Relaxed surfaces of Cs3Mo2O8 (C2/m)

Miller indices refer to the conventional cell with roughly a = 11.3 Å, b = 19.6 Å, c = 8.7 Å, beta = 115.6°. A slab's termination, or an adsorbate's site, needn't be the most stable one. Unless it was free, the lattice is the bulk crystal's, which may come from another functional.

A (201) slab (27 Cs, 18 Mo and 72 O atoms, net moment 5 μB), relaxed in r2SCAN+U with the first 39 atoms held:
117
Lattice="15.6535 0 0 3.8747 15.1664 0 0 0 26.57" pbc="T T F"
O 14.208 6.248 10.508
O 9.57 12.219 10.508
O 6.035 2.889 10.746
O 4.293 5.132 10.746
O 8.366 0.34 10.902
O 2.401 8.022 10.902
O 2.869 2.228 11.158
O 16.123 10.09 11.313
O 13.767 13.124 11.313
O 0.551 0.428 11.369
O 11.8 4.964 11.605
O 7.73 10.204 11.605
Mo 5.192 4.033 11.763
Cs 5.463 0.103 12.035
Cs 13.296 2.099 11.961
Cs 1.452 5.268 12.035
Mo 13.215 5.902 12.026
Mo 17.453 9.194 12.045
Cs 13.222 10.268 12.035
Mo 8.99 11.342 12.026
Cs 5.325 12.363 11.961
Cs 17.038 13.233 11.969
Mo 13.228 14.634 12.045
Cs 9.272 3.271 12.109
Cs 9.405 7.304 12.101
Cs 5.465 8.174 12.109
Mo 1.723 1.338 12.307
O 10.768 0.406 12.465
O 3.059 10.333 12.465
O 6.364 4.942 12.701
O 12.676 7.413 12.758
O 10.32 10.447 12.758
O 4.045 3.142 12.913
O 14.202 5.03 13.169
O 8.389 12.515 13.169
O 2.622 0.238 13.325
O 0.88 2.481 13.325
O 16.873 8.318 13.562
O 12.235 14.289 13.562
O 12.518 7.916 7.027
O 10.783 10.174 7.029
O 12.484 1.55 7.398
O 14.71 5.159 7.414
O 7.033 5.485 7.447
O 4.593 11.714 7.4
O 8.642 12.97 7.415
O 9.421 7.338 7.677
O 16.261 2.797 8.032
Mo 11.511 8.937 7.978
O 17.943 10 7.984
O 14.13 14.909 7.987
O 6.74 15.061 8.03
Cs 19.332 15.009 8.234
Cs 3.618 2.808 8.39
Cs 11.912 4.636 8.351
Cs 7.445 10.391 8.354
Cs 15.497 8.096 8.465
Cs 11.683 13.009 8.464
Cs 7.923 2.062 8.552
Mo 15.702 4.355 8.59
Mo 8.061 6.266 8.589
Cs 3.963 7.163 8.552
Mo 8.109 14.132 8.589
Mo 11.533 0.792 8.651
Mo 3.623 10.975 8.651
Cs 15.675 12.172 8.695
O 5.563 0.083 8.898
O 1.46 5.364 8.897
O 10.11 7.861 8.878
O 12.525 9.716 9.172
O 10.811 2.112 9.601
O 8.858 5.063 9.559
O 7.108 7.319 9.589
O 4.724 9.946 9.598
O 18.574 12.285 9.642
O 16.505 14.953 9.639
O 14.708 4.074 10.136
O 7.588 13.241 10.135
O 7.861 1.296 13.936
O 3.199 7.295 13.935
O 9.936 5.581 14.433
O 7.867 8.248 14.431
O 13.71 0.304 14.513
O 11.758 3.256 14.473
O 6.065 10.587 14.474
O 3.69 13.221 14.484
O 13.924 10.816 14.899
O 5.457 0.001 15.172
O 1.351 5.288 15.173
O 16.344 12.665 15.191
Mo 11.033 4.576 15.423
Cs 10.764 8.361 15.378
Mo 7.165 9.558 15.422
Mo 6.866 1.012 15.481
Cs 14.644 3.306 15.519
Mo 2.679 6.404 15.481
Cs 6.83 13.371 15.518
Mo 18.385 14.271 15.483
Cs 14.758 7.526 15.603
Cs 10.946 12.438 15.605
Cs 10.655 0.731 15.72
Cs 3.296 2.561 15.68
Cs 3.345 10.145 15.715
Cs 7.11 5.524 15.836
O 6.305 2.569 16.039
O 4.049 5.475 16.04
O 12.309 5.627 16.087
O 8.499 10.533 16.087
Mo 14.938 11.596 16.092
O 17.029 13.191 16.393
O 19.408 15.054 16.627
O 7.859 0.208 16.656
O 10.081 3.817 16.674
O 2.146 7.566 16.655
O 6.195 8.821 16.673
O 15.661 10.36 17.046
O 13.932 12.622 17.038

A (201) slab (27 Cs, 18 Mo and 72 O atoms, net moment 5 μB), relaxed in r2SCAN+U with the first 39 atoms held:
117
Lattice="15.6535 0 0 3.8747 15.1664 0 0 0 26.57" pbc="T T F"
O 12.518 7.916 7.025
O 10.783 10.174 7.027
O 12.484 1.55 7.396
O 14.71 5.159 7.413
O 7.033 5.485 7.445
O 4.593 11.714 7.398
O 8.642 12.97 7.413
O 9.421 7.338 7.675
O 16.261 2.797 8.031
Mo 11.511 8.937 7.977
O 17.943 10 7.983
O 14.13 14.909 7.985
O 6.74 15.061 8.028
Cs 19.332 15.009 8.232
Cs 11.912 4.636 8.349
Cs 3.618 2.808 8.388
Cs 7.445 10.391 8.352
Cs 15.497 8.096 8.463
Cs 11.683 13.009 8.463
Mo 11.533 0.792 8.649
Cs 7.923 2.062 8.551
Mo 15.702 4.355 8.588
Mo 8.061 6.266 8.587
Cs 3.963 7.163 8.551
Mo 3.623 10.975 8.649
Mo 8.109 14.132 8.587
Cs 15.675 12.172 8.694
O 5.563 0.083 8.896
O 1.46 5.364 8.896
O 10.11 7.861 8.876
O 12.525 9.716 9.171
O 10.811 2.112 9.599
O 8.858 5.063 9.557
O 7.108 7.319 9.587
O 4.724 9.946 9.596
O 18.574 12.285 9.64
O 16.505 14.953 9.637
O 14.708 4.074 10.134
O 7.588 13.241 10.133
O 14.294 6.315 10.482
O 9.657 12.283 10.478
O 6.112 2.946 10.717
O 4.364 5.194 10.724
O 8.382 0.297 10.967
O 2.363 8.045 10.965
O 2.802 2.177 11.165
O 0.484 0.38 11.325
O 11.853 4.979 11.402
O 16.132 10.13 11.368
O 7.757 10.254 11.406
O 13.807 13.12 11.375
Mo 5.241 4.07 11.742
Mo 13.23 5.924 11.933
Mo 9.018 11.351 11.932
Cs 5.419 0.114 12.014
Cs 13.205 2.06 11.959
Cs 1.45 5.22 12.015
Cs 9.404 7.304 11.953
Cs 5.266 12.283 11.959
Cs 9.313 3.262 12.12
Cs 5.466 8.216 12.125
Mo 17.385 9.164 12.146
Cs 13.239 10.278 12.062
Cs 17.022 13.221 12.062
Mo 13.181 14.574 12.151
Mo 1.642 1.273 12.288
O 12.636 7.425 12.644
O 10.325 10.399 12.638
O 10.673 0.338 12.73
O 6.378 4.951 12.74
O 2.971 10.258 12.725
O 4.054 3.145 12.814
O 14.165 5.053 13.121
O 8.411 12.474 13.123
O 2.534 0.161 13.305
O 0.792 2.409 13.315
O 16.582 8.258 13.549
O 12.103 14.023 13.553
O 7.897 1.089 13.856
O 3.007 7.384 13.854
O 9.966 5.602 14.336
O 7.896 8.267 14.347
O 13.699 0.29 14.543
O 11.747 3.262 14.458
O 6.071 10.571 14.469
O 3.68 13.207 14.544
O 13.893 10.793 14.98
O 16.987 5.275 15.164
Cs 10.812 8.396 15.197
O 16.315 12.657 15.248
O 9.311 15.157 15.163
Mo 6.886 0.962 15.408
Mo 11.025 4.609 15.373
Mo 2.633 6.44 15.408
Mo 7.195 9.539 15.385
Cs 14.627 3.323 15.483
Cs 6.842 13.35 15.481
Mo 18.367 14.264 15.529
Cs 3.353 2.608 15.598
Cs 10.671 0.771 15.833
Cs 7.142 5.546 15.797
Cs 14.727 7.522 15.764
Cs 3.385 10.155 15.824
Cs 10.933 12.413 15.772
O 6.382 2.572 15.861
O 4.068 5.554 15.863
O 12.297 5.652 16.052
O 8.522 10.515 16.062
Mo 14.915 11.587 16.157
O 17.004 13.196 16.441
O 7.846 0.203 16.642
O 10.033 3.885 16.617
O 2.134 7.56 16.639
O 6.25 8.759 16.631
O 19.376 15.055 16.679
O 15.647 10.363 17.119
O 13.914 12.617 17.105

A (201) slab with H added as an adsorbate (27 Cs, 1 H, 18 Mo and 72 O atoms, net moment 4 μB), relaxed in r2SCAN+U with the first 39 atoms held:
118
Lattice="15.6535 0 0 3.8747 15.1664 0 0 0 26.57" pbc="T T F"
O 12.518 7.916 7.025
O 10.783 10.174 7.027
O 12.484 1.55 7.396
O 14.71 5.159 7.413
O 7.033 5.485 7.445
O 4.593 11.714 7.398
O 8.642 12.97 7.413
O 9.421 7.338 7.675
O 16.261 2.797 8.031
Mo 11.511 8.937 7.977
O 17.943 10 7.983
O 14.13 14.909 7.985
O 6.74 15.061 8.028
Cs 19.332 15.009 8.232
Cs 11.912 4.636 8.349
Cs 3.618 2.808 8.388
Cs 7.445 10.391 8.352
Cs 15.497 8.096 8.463
Cs 11.683 13.009 8.463
Mo 11.533 0.792 8.649
Cs 7.923 2.062 8.551
Mo 15.702 4.355 8.588
Mo 8.061 6.266 8.587
Cs 3.963 7.163 8.551
Mo 3.623 10.975 8.649
Mo 8.109 14.132 8.587
Cs 15.675 12.172 8.694
O 5.563 0.083 8.896
O 1.46 5.364 8.896
O 10.11 7.861 8.876
O 12.525 9.716 9.171
O 10.811 2.112 9.599
O 8.858 5.063 9.557
O 7.108 7.319 9.587
O 4.724 9.946 9.596
O 18.574 12.285 9.64
O 16.505 14.953 9.637
O 14.708 4.074 10.134
O 7.588 13.241 10.133
O 14.289 6.3 10.479
O 9.65 12.262 10.477
O 4.299 4.909 10.653
O 2.351 8.009 10.916
O 8.397 0.226 10.955
O 16.134 10.247 10.978
O 2.881 1.897 11.07
O 6.333 2.99 11.138
O 0.524 0.215 11.354
O 11.909 4.887 11.43
O 7.802 10.186 11.392
O 13.82 13.072 11.373
Cs 13.261 2.004 11.932
Mo 5.104 3.976 11.894
Mo 13.257 5.881 11.941
Cs 9.474 7.28 11.942
Mo 17.246 9.237 11.934
Mo 9.05 11.296 11.924
Cs 5.444 0.023 12.021
Cs 5.239 12.238 11.967
Cs 9.399 3.173 12.127
Cs 1.453 5.325 12.079
Cs 5.424 8.329 12.065
Cs 13.377 10.183 12.075
Cs 17.01 13.181 12.057
Mo 13.188 14.514 12.156
Mo 1.66 1.168 12.278
O 12.607 7.364 12.635
O 10.377 10.361 12.61
O 10.691 0.268 12.731
O 2.831 10.251 12.696
O 3.893 2.929 12.787
O 0.774 2.398 13.145
O 5.806 5.091 13.082
O 14.233 5.067 13.145
O 8.421 12.395 13.128
O 16.314 8.401 13.185
O 2.476 0.121 13.424
O 12.113 13.868 13.538
O 7.993 0.916 13.779
H 4.632 5.986 13.851
O 3.903 6.547 14.244
O 10.027 5.505 14.336
O 7.975 8.128 14.326
O 13.854 0.231 14.486
O 11.837 3.186 14.465
O 6.098 10.389 14.456
O 3.663 13.024 14.623
O 13.877 10.828 15.006
Cs 10.913 8.304 15.195
O 9.431 14.988 15.16
Mo 7.021 0.791 15.349
O 1.663 4.885 15.298
O 16.178 12.83 15.301
Cs 14.724 3.214 15.443
Mo 11.12 4.545 15.368
Mo 7.239 9.368 15.371
Cs 14.986 7.392 15.54
Cs 6.874 13.147 15.494
Mo 18.413 14.194 15.538
Cs 3.456 2.142 15.678
Cs 3.358 9.922 15.676
Cs 10.815 0.716 15.834
O 6.522 2.406 15.785
Mo 2.999 5.909 15.786
Cs 11.001 12.26 15.801
Cs 7.275 5.397 15.973
O 12.393 5.611 16.002
O 8.534 10.374 16.062
Mo 14.986 11.506 16.175
O 16.933 13.318 16.472
O 8.008 0.053 16.576
O 10.154 3.842 16.647
O 2.352 7.268 16.641
O 6.316 8.537 16.603
O 4.095 4.959 16.73
O 19.459 14.967 16.668
O 15.925 10.217 16.84
O 14.041 12.281 17.379

A (201) slab with H added as an adsorbate (27 Cs, 1 H, 18 Mo and 72 O atoms, net moment 4 μB), relaxed in r2SCAN+U with the first 39 atoms held:
118
Lattice="15.6535 0 0 3.8747 15.1664 0 0 0 26.57" pbc="T T F"
O 12.518 7.916 7.025
O 10.783 10.174 7.027
O 12.484 1.55 7.396
O 14.71 5.159 7.413
O 7.033 5.485 7.445
O 4.593 11.714 7.398
O 8.642 12.97 7.413
O 9.421 7.338 7.675
O 16.261 2.797 8.031
Mo 11.511 8.937 7.977
O 17.943 10 7.983
O 14.13 14.909 7.985
O 6.74 15.061 8.028
Cs 19.332 15.009 8.232
Cs 11.912 4.636 8.349
Cs 3.618 2.808 8.388
Cs 7.445 10.391 8.352
Cs 15.497 8.096 8.463
Cs 11.683 13.009 8.463
Mo 11.533 0.792 8.649
Cs 7.923 2.062 8.551
Mo 15.702 4.355 8.588
Mo 8.061 6.266 8.587
Cs 3.963 7.163 8.551
Mo 3.623 10.975 8.649
Mo 8.109 14.132 8.587
Cs 15.675 12.172 8.694
O 5.563 0.083 8.896
O 1.46 5.364 8.896
O 10.11 7.861 8.876
O 12.525 9.716 9.171
O 10.811 2.112 9.599
O 8.858 5.063 9.557
O 7.108 7.319 9.587
O 4.724 9.946 9.596
O 18.574 12.285 9.64
O 16.505 14.953 9.637
O 14.708 4.074 10.134
O 7.588 13.241 10.133
O 14.273 6.306 10.43
O 9.636 12.265 10.541
O 6.261 3.019 10.707
O 4.542 5.331 10.796
O 2.173 7.996 10.923
O 16.069 10.289 10.86
O 8.366 0.287 10.975
O 2.529 1.717 10.964
O 0.177 0.048 11.416
O 7.776 10.18 11.429
O 13.742 13.102 11.392
O 11.966 4.861 11.473
Mo 5.581 4.267 11.753
Mo 13.306 5.891 11.934
Mo 17.172 9.326 11.874
Cs 5.223 12.24 11.943
Cs 5.308 0.251 11.983
Cs 13.275 2.03 11.983
Cs 9.327 7.201 11.955
Mo 9.006 11.302 11.977
Cs 9.412 3.208 12.091
Cs 1.714 5.16 12.118
Cs 5.318 8.202 12.108
Cs 13.327 10.213 12.06
Cs 17.032 13.292 12.051
Mo 1.445 1.023 12.187
Mo 13.13 14.552 12.176
O 6.886 5.205 12.515
O 2.812 10.361 12.495
O 12.641 7.373 12.625
O 10.322 10.379 12.707
O 10.646 0.288 12.755
O 4.609 3.482 13.014
O 0.711 2.327 13.128
O 14.327 5.128 13.137
O 16.205 8.744 13.245
O 8.331 12.364 13.19
O 2.397 0.008 13.284
O 12.036 13.966 13.564
O 7.934 1.021 13.833
O 3.25 7.218 14.098
O 10.151 5.529 14.334
O 7.857 8.174 14.433
O 11.963 3.212 14.496
O 3.564 13.084 14.523
O 13.768 0.296 14.655
O 5.897 10.234 14.758
O 13.644 10.872 15.015
Cs 10.972 8.302 15.119
O 9.364 14.937 15.095
O 16.105 12.723 15.256
Mo 6.952 0.717 15.377
Cs 3.443 2.286 15.356
Cs 14.892 3.321 15.442
Mo 11.213 4.554 15.382
O 2.118 4.907 15.425
Cs 14.929 7.457 15.523
Cs 2.817 10.115 15.463
Cs 6.722 13.24 15.479
Cs 7.361 5.059 15.605
Mo 7.083 9.242 15.578
Mo 18.341 14.162 15.57
Mo 3.039 6.404 15.657
Cs 10.839 12.236 15.682
Cs 10.75 0.736 15.844
O 6.45 2.278 15.974
O 12.455 5.626 16.071
Mo 14.774 11.556 16.163
O 8.301 10.266 16.294
O 4.667 6.173 16.37
O 16.893 13.158 16.427
O 11.809 15.052 16.544
O 10.197 3.821 16.61
O 2.09 7.495 16.647
H 5.596 7.431 16.703
O 19.425 14.797 16.748
O 6.247 8.192 16.869
O 15.607 10.252 16.925
O 13.866 12.461 17.302

A (201) slab with H added as an adsorbate (27 Cs, 1 H, 18 Mo and 72 O atoms, net moment 4 μB), relaxed in r2SCAN+U with the first 39 atoms held:
118
Lattice="15.6535 0 0 3.8747 15.1664 0 0 0 26.57" pbc="T T F"
O 12.518 7.916 7.025
O 10.783 10.174 7.027
O 12.484 1.55 7.396
O 14.71 5.159 7.413
O 7.033 5.485 7.445
O 4.593 11.714 7.398
O 8.642 12.97 7.413
O 9.421 7.338 7.675
O 16.261 2.797 8.031
Mo 11.511 8.937 7.977
O 17.943 10 7.983
O 14.13 14.909 7.985
O 6.74 15.061 8.028
Cs 19.332 15.009 8.232
Cs 11.912 4.636 8.349
Cs 3.618 2.808 8.388
Cs 7.445 10.391 8.352
Cs 15.497 8.096 8.463
Cs 11.683 13.009 8.463
Mo 11.533 0.792 8.649
Cs 7.923 2.062 8.551
Mo 15.702 4.355 8.588
Mo 8.061 6.266 8.587
Cs 3.963 7.163 8.551
Mo 3.623 10.975 8.649
Mo 8.109 14.132 8.587
Cs 15.675 12.172 8.694
O 5.563 0.083 8.896
O 1.46 5.364 8.896
O 10.11 7.861 8.876
O 12.525 9.716 9.171
O 10.811 2.112 9.599
O 8.858 5.063 9.557
O 7.108 7.319 9.587
O 4.724 9.946 9.596
O 18.574 12.285 9.64
O 16.505 14.953 9.637
O 14.708 4.074 10.134
O 7.588 13.241 10.133
O 14.25 6.307 10.472
O 9.635 12.216 10.507
O 6.035 2.905 10.672
O 4.362 5.201 10.854
O 2.192 8.052 10.867
O 16.026 10.322 10.907
O 8.383 0.288 10.977
O 2.885 2.183 11.209
O 0.492 0.509 11.394
O 7.752 10.169 11.426
O 13.755 13.094 11.387
O 11.906 4.87 11.459
Mo 5.244 4.003 11.784
Mo 13.246 5.886 11.947
Mo 17.159 9.34 11.861
Cs 5.224 12.244 11.914
Cs 5.41 0.051 12.012
Cs 13.262 2.021 11.961
Cs 9.348 7.242 11.964
Mo 9.006 11.271 11.954
Cs 16.968 13.233 12.046
Cs 9.349 3.198 12.096
Cs 1.519 5.395 12.113
Cs 5.306 8.175 12.086
Cs 13.313 10.204 12.083
Mo 13.144 14.541 12.173
Mo 1.703 1.335 12.348
O 2.785 10.372 12.527
O 6.464 4.803 12.747
O 12.593 7.363 12.656
O 10.313 10.331 12.679
O 10.655 0.269 12.774
O 4.106 3.057 12.903
O 14.253 5.097 13.148
O 16.248 8.63 13.2
O 8.38 12.379 13.153
O 2.546 0.158 13.343
O 0.93 2.502 13.407
O 12.022 13.936 13.531
O 7.935 0.986 13.823
O 3.399 6.966 14.228
O 10.038 5.484 14.316
O 7.782 8.069 14.406
O 11.9 3.2 14.48
O 5.924 10.319 14.527
O 3.629 13.113 14.512
O 13.804 0.31 14.605
O 13.748 10.931 15.04
Cs 10.737 8.268 15.239
O 9.394 14.916 15.152
O 16.178 12.78 15.32
Mo 7.002 0.678 15.398
Mo 11.125 4.532 15.365
Cs 14.761 7.461 15.376
Cs 3.036 10.076 15.427
Cs 14.761 3.382 15.538
Mo 7.018 9.277 15.456
Cs 6.768 13.14 15.46
Mo 18.412 14.211 15.544
Cs 10.839 12.176 15.638
Cs 3.472 2.091 15.685
Cs 10.794 0.735 15.849
Cs 7.309 5.169 15.768
Mo 3.204 6.196 15.777
O 4.297 4.849 15.886
O 1.553 5.635 15.939
O 6.53 2.237 16.016
O 12.353 5.622 16.045
O 8.302 10.268 16.165
Mo 14.927 11.508 16.194
O 16.999 13.216 16.464
O 11.883 14.99 16.53
O 10.136 3.792 16.605
O 6.058 8.419 16.68
O 3.85 14.897 16.687
O 15.821 10.145 16.778
H 4.586 7.818 17.044
O 3.64 7.469 17.084
O 14.083 12.279 17.467

A (201) slab with H added as an adsorbate (27 Cs, 1 H, 18 Mo and 72 O atoms, net moment 4 μB), relaxed in r2SCAN+U with the first 39 atoms held:
118
Lattice="15.6535 0 0 3.8747 15.1664 0 0 0 26.57" pbc="T T F"
O 12.518 7.916 7.025
O 10.783 10.174 7.027
O 12.484 1.55 7.396
O 14.71 5.159 7.413
O 7.033 5.485 7.445
O 4.593 11.714 7.398
O 8.642 12.97 7.413
O 9.421 7.338 7.675
O 16.261 2.797 8.031
Mo 11.511 8.937 7.977
O 17.943 10 7.983
O 14.13 14.909 7.985
O 6.74 15.061 8.028
Cs 19.332 15.009 8.232
Cs 11.912 4.636 8.349
Cs 3.618 2.808 8.388
Cs 7.445 10.391 8.352
Cs 15.497 8.096 8.463
Cs 11.683 13.009 8.463
Mo 11.533 0.792 8.649
Cs 7.923 2.062 8.551
Mo 15.702 4.355 8.588
Mo 8.061 6.266 8.587
Cs 3.963 7.163 8.551
Mo 3.623 10.975 8.649
Mo 8.109 14.132 8.587
Cs 15.675 12.172 8.694
O 5.563 0.083 8.896
O 1.46 5.364 8.896
O 10.11 7.861 8.876
O 12.525 9.716 9.171
O 10.811 2.112 9.599
O 8.858 5.063 9.557
O 7.108 7.319 9.587
O 4.724 9.946 9.596
O 18.574 12.285 9.64
O 16.505 14.953 9.637
O 14.708 4.074 10.134
O 7.588 13.241 10.133
O 14.248 6.307 10.469
O 9.636 12.221 10.511
O 6.047 2.904 10.684
O 4.369 5.197 10.845
O 2.199 8.046 10.862
O 16.032 10.315 10.903
O 8.388 0.282 10.98
O 2.881 2.181 11.21
O 0.49 0.506 11.39
O 7.757 10.167 11.426
O 13.763 13.093 11.393
O 11.907 4.867 11.459
Mo 5.251 4.007 11.785
Mo 13.245 5.885 11.945
Mo 17.164 9.331 11.857
Cs 5.221 12.242 11.907
Cs 5.412 0.05 12.01
Cs 13.264 2.019 11.969
Cs 9.349 7.242 11.964
Mo 9.008 11.271 11.956
Cs 16.963 13.23 12.046
Cs 9.347 3.195 12.096
Cs 1.525 5.389 12.115
Cs 5.309 8.175 12.087
Cs 13.316 10.202 12.083
Mo 13.147 14.539 12.18
Mo 1.702 1.329 12.346
O 2.789 10.36 12.529
O 6.467 4.815 12.75
O 12.59 7.361 12.654
O 10.315 10.331 12.682
O 10.66 0.264 12.781
O 4.11 3.067 12.905
O 14.254 5.098 13.146
O 16.25 8.615 13.191
O 8.377 12.375 13.156
O 2.547 0.151 13.338
O 0.929 2.493 13.407
O 12.027 13.909 13.532
O 7.952 0.956 13.81
O 3.421 6.936 14.218
O 10.038 5.482 14.316
O 7.791 8.073 14.412
O 11.902 3.201 14.484
O 5.942 10.332 14.511
O 3.592 13.101 14.472
O 13.823 0.329 14.665
O 13.746 10.911 15.045
Cs 10.747 8.266 15.232
O 9.408 14.905 15.151
O 16.161 12.784 15.319
Mo 7.02 0.665 15.388
Mo 11.126 4.534 15.366
Cs 14.77 7.46 15.376
Cs 3.051 10.066 15.427
Cs 14.766 3.389 15.536
Mo 7.02 9.285 15.453
Cs 6.764 13.148 15.459
Cs 10.838 12.164 15.648
Mo 18.415 14.184 15.552
Cs 3.49 2.083 15.68
Cs 7.31 5.166 15.763
Mo 3.214 6.184 15.774
Cs 10.811 0.735 15.858
O 4.3 4.833 15.899
O 1.559 5.632 15.932
O 6.552 2.23 15.995
O 12.353 5.628 16.043
O 8.299 10.27 16.179
Mo 14.929 11.492 16.193
O 16.995 13.194 16.465
O 11.9 14.984 16.525
O 10.138 3.797 16.609
O 6.034 8.436 16.661
O 3.891 14.802 16.696
O 15.838 10.133 16.763
H 4.592 7.829 17.019
O 3.649 7.467 17.07
O 14.088 12.249 17.476

A (201) slab with H added as an adsorbate (27 Cs, 1 H, 18 Mo and 72 O atoms, net moment 4 μB), relaxed in r2SCAN+U with the first 39 atoms held:
118
Lattice="15.6535 0 0 3.8747 15.1664 0 0 0 26.57" pbc="T T F"
O 12.518 7.916 7.025
O 10.783 10.174 7.027
O 12.484 1.55 7.396
O 14.71 5.159 7.413
O 7.033 5.485 7.445
O 4.593 11.714 7.398
O 8.642 12.97 7.413
O 9.421 7.338 7.675
O 16.261 2.797 8.031
Mo 11.511 8.937 7.977
O 17.943 10 7.983
O 14.13 14.909 7.985
O 6.74 15.061 8.028
Cs 19.332 15.009 8.232
Cs 11.912 4.636 8.349
Cs 3.618 2.808 8.388
Cs 7.445 10.391 8.352
Cs 15.497 8.096 8.463
Cs 11.683 13.009 8.463
Mo 11.533 0.792 8.649
Cs 7.923 2.062 8.551
Mo 15.702 4.355 8.588
Mo 8.061 6.266 8.587
Cs 3.963 7.163 8.551
Mo 3.623 10.975 8.649
Mo 8.109 14.132 8.587
Cs 15.675 12.172 8.694
O 5.563 0.083 8.896
O 1.46 5.364 8.896
O 10.11 7.861 8.876
O 12.525 9.716 9.171
O 10.811 2.112 9.599
O 8.858 5.063 9.557
O 7.108 7.319 9.587
O 4.724 9.946 9.596
O 18.574 12.285 9.64
O 16.505 14.953 9.637
O 14.708 4.074 10.134
O 7.588 13.241 10.133
O 14.263 6.31 10.469
O 9.637 12.233 10.521
O 6.084 2.892 10.706
O 4.374 5.163 10.82
O 2.212 8.033 10.9
O 16.044 10.302 10.894
O 8.376 0.279 10.998
O 2.883 2.111 11.187
O 0.51 0.388 11.322
O 7.758 10.174 11.423
O 13.781 13.111 11.448
O 11.927 4.878 11.469
Mo 5.251 3.99 11.785
Cs 9.385 7.265 11.939
Mo 17.155 9.321 11.876
Cs 5.213 12.22 11.918
Cs 5.409 0.043 12.016
Cs 13.269 2.036 11.96
Mo 13.26 5.906 11.95
Mo 9.007 11.277 11.959
Cs 16.985 13.236 12.037
Cs 9.357 3.22 12.095
Cs 1.544 5.344 12.134
Cs 5.295 8.172 12.105
Cs 13.324 10.212 12.068
Mo 13.157 14.568 12.206
Mo 1.674 1.259 12.295
O 12.59 7.388 12.633
O 2.766 10.358 12.565
O 10.318 10.336 12.675
O 10.656 0.329 12.778
O 6.427 4.816 12.784
O 4.096 3.043 12.879
O 14.268 5.137 13.163
O 16.21 8.616 13.194
O 8.371 12.374 13.164
O 2.508 0.127 13.349
O 0.837 2.43 13.294
O 12.064 13.993 13.601
O 7.904 1.044 13.842
O 3.379 6.977 14.235
O 10.074 5.526 14.305
O 7.812 8.108 14.346
O 11.917 3.23 14.495
O 3.596 13.14 14.486
O 13.827 0.372 14.606
O 5.892 10.296 14.585
O 13.747 10.948 15.01
Cs 10.751 8.329 15.199
O 9.372 14.956 15.157
O 16.17 12.836 15.255
Mo 6.93 0.793 15.398
Mo 11.149 4.574 15.366
Cs 14.795 3.39 15.502
Cs 14.729 7.643 15.47
Mo 7.03 9.248 15.455
Cs 2.968 10.11 15.486
Cs 6.754 13.116 15.471
Mo 18.402 14.245 15.529
Cs 3.362 2.114 15.633
O 2.159 4.806 15.648
Cs 7.367 5.205 15.735
Cs 10.876 12.277 15.735
Mo 2.975 6.349 15.807
Cs 10.753 0.769 15.863
O 6.373 2.365 15.923
O 12.377 5.658 16.052
O 8.297 10.246 16.185
Mo 14.854 11.657 16.164
O 16.953 13.28 16.427
O 17.543 7.485 16.542
O 7.93 0.034 16.597
O 10.135 3.85 16.598
O 6.126 8.294 16.649
O 3.857 14.889 16.68
O 4.559 6.214 16.806
H 5.148 7.039 16.827
O 15.695 10.368 16.942
O 13.923 12.563 17.285

A (201) slab (27 Cs, 18 Mo and 72 O atoms, net moment 5 μB), relaxed in r2SCAN+U with the first 39 atoms held:
117
Lattice="15.6535 0 0 3.8747 15.1664 0 0 0 26.57" pbc="T T F"
O 12.518 7.916 7.025
O 10.783 10.174 7.027
O 12.484 1.55 7.396
O 14.71 5.159 7.413
O 7.033 5.485 7.445
O 4.593 11.714 7.398
O 8.642 12.97 7.413
O 9.421 7.338 7.675
O 16.261 2.797 8.031
Mo 11.511 8.937 7.977
O 17.943 10 7.983
O 14.13 14.909 7.985
O 6.74 15.061 8.028
Cs 19.332 15.009 8.232
Cs 11.912 4.636 8.349
Cs 3.618 2.808 8.388
Cs 7.445 10.391 8.352
Cs 15.497 8.096 8.463
Cs 11.683 13.009 8.463
Mo 11.533 0.792 8.649
Cs 7.923 2.062 8.551
Mo 15.702 4.355 8.588
Mo 8.061 6.266 8.587
Cs 3.963 7.163 8.551
Mo 3.623 10.975 8.649
Mo 8.109 14.132 8.587
Cs 15.675 12.172 8.694
O 5.563 0.083 8.896
O 1.46 5.364 8.896
O 10.11 7.861 8.876
O 12.525 9.716 9.171
O 10.811 2.112 9.599
O 8.858 5.063 9.557
O 7.108 7.319 9.587
O 4.724 9.946 9.596
O 18.574 12.285 9.64
O 16.505 14.953 9.637
O 14.708 4.074 10.134
O 7.588 13.241 10.133
O 14.255 6.306 10.466
O 9.64 12.234 10.553
O 6.042 2.885 10.671
O 4.384 5.192 10.833
O 2.194 8.052 10.857
O 16.008 10.307 10.901
O 8.382 0.281 10.983
O 2.892 2.17 11.232
O 0.496 0.506 11.43
O 7.759 10.166 11.417
O 13.755 13.097 11.397
O 11.918 4.866 11.465
Mo 5.265 4.002 11.774
Mo 17.163 9.343 11.848
Mo 13.259 5.884 11.946
Cs 9.381 7.228 11.949
Cs 5.207 12.247 11.903
Cs 5.397 0.044 12.017
Cs 13.27 2.021 11.975
Cs 5.314 8.166 12.037
Mo 8.997 11.267 11.978
Cs 16.947 13.233 12.047
Cs 9.353 3.19 12.103
Cs 13.295 10.206 12.084
Cs 1.561 5.411 12.157
Mo 13.132 14.537 12.188
Mo 1.708 1.337 12.38
O 2.785 10.392 12.489
O 6.497 4.8 12.724
O 12.604 7.361 12.652
O 10.299 10.327 12.715
O 10.643 0.258 12.798
O 4.127 3.079 12.91
O 14.272 5.103 13.148
O 16.286 8.636 13.213
O 8.343 12.35 13.187
O 2.548 0.168 13.388
O 0.938 2.517 13.426
O 12.003 13.881 13.526
O 7.938 0.928 13.798
O 3.585 6.965 14.208
O 10.049 5.491 14.323
O 7.752 8.076 14.311
O 11.918 3.212 14.483
O 5.844 10.277 14.527
O 3.563 13.122 14.462
O 13.822 0.362 14.711
O 13.698 10.939 15.035
O 9.396 14.899 15.162
Cs 10.656 8.264 15.272
O 16.12 12.8 15.314
Mo 7.015 0.649 15.383
Mo 11.143 4.544 15.368
Cs 14.777 7.474 15.38
Mo 6.863 9.131 15.42
Cs 2.961 10.1 15.408
Cs 14.772 3.408 15.542
Cs 6.712 13.114 15.483
Mo 18.396 14.187 15.567
Cs 3.533 2.204 15.706
Cs 10.821 12.168 15.658
Cs 7.321 5.152 15.768
Mo 3.326 6.307 15.802
Cs 10.807 0.754 15.878
O 1.663 5.736 15.894
O 6.57 2.221 15.99
O 12.369 5.638 16.044
O 4.392 4.958 16.09
Mo 14.874 11.523 16.19
O 8.07 10.036 16.335
O 5.829 8.076 16.428
O 16.962 13.195 16.459
O 11.897 14.959 16.513
O 10.163 3.802 16.614
O 3.878 14.759 16.728
O 15.765 10.161 16.779
O 3.506 7.665 17.062
O 14.023 12.292 17.459
